Relaxed structures from a DFT study of the recoil ejection of S from the surface of bare zinc-blende ZnS(110)

They can include metastable forms, forms that only their symmetry keeps from distorting, and reference structures, such as a clean host or a free molecule. Many lattices were held, and may come from another functional. Learned potentials proposed many of the starting structures, and made any amorphous part.

A slab (30 S and 30 Zn atoms), relaxed in r2SCAN with the first 24 atoms held:
60
Lattice="11.3905 0 0 0 10.7391 0 0 0 21.9" pbc="T T F"
S 1.899 3.935 2
S 5.695 3.935 2.001
S 9.492 3.935 2
S 1.899 9.304 2
S 5.695 9.304 2.001
S 9.492 9.304 2
Zn 0 5.002 2.55
Zn 3.797 5.002 2.551
Zn 7.594 5.002 2.551
Zn 0 10.371 2.551
Zn 3.797 10.371 2.551
Zn 7.594 10.371 2.551
S 0 1.351 4.039
S 3.797 1.351 4.039
S 7.594 1.351 4.039
Zn 1.899 2.704 3.959
Zn 5.695 2.704 3.959
Zn 9.492 2.704 3.959
S 0 6.721 4.039
S 3.797 6.72 4.039
S 7.594 6.72 4.039
Zn 1.899 8.074 3.959
Zn 5.695 8.073 3.959
Zn 9.492 8.074 3.959
Zn 3.773 0.007 5.944
Zn 7.617 0.008 5.944
S 1.89 3.998 5.945
S 5.695 4.018 5.937
S 9.5 3.998 5.945
Zn 3.773 5.377 5.943
Zn 7.617 5.377 5.942
S 1.89 9.368 5.945
S 5.695 9.388 5.937
S 9.499 9.368 5.945
Zn 0 0.011 5.953
Zn 0 5.38 5.951
S 3.798 1.344 7.847
S 7.588 1.345 7.848
S 11.385 1.361 7.844
S 3.798 6.714 7.846
S 7.587 6.714 7.846
S 11.387 6.729 7.842
Zn 1.912 2.698 7.923
Zn 5.693 2.717 7.915
Zn 9.47 2.707 7.93
Zn 1.913 8.068 7.924
Zn 5.693 8.087 7.913
Zn 9.473 8.072 7.927
Zn -0.001 5.008 9.319
Zn 3.78 4.987 9.333
Zn 7.603 4.985 9.332
Zn -0.001 10.376 9.319
Zn 3.782 10.355 9.333
Zn 7.605 10.354 9.333
S 1.887 3.928 9.887
S 5.692 3.938 9.881
S 9.499 3.932 9.894
S 1.888 9.297 9.889
S 5.694 9.306 9.881
S 9.5 9.299 9.891
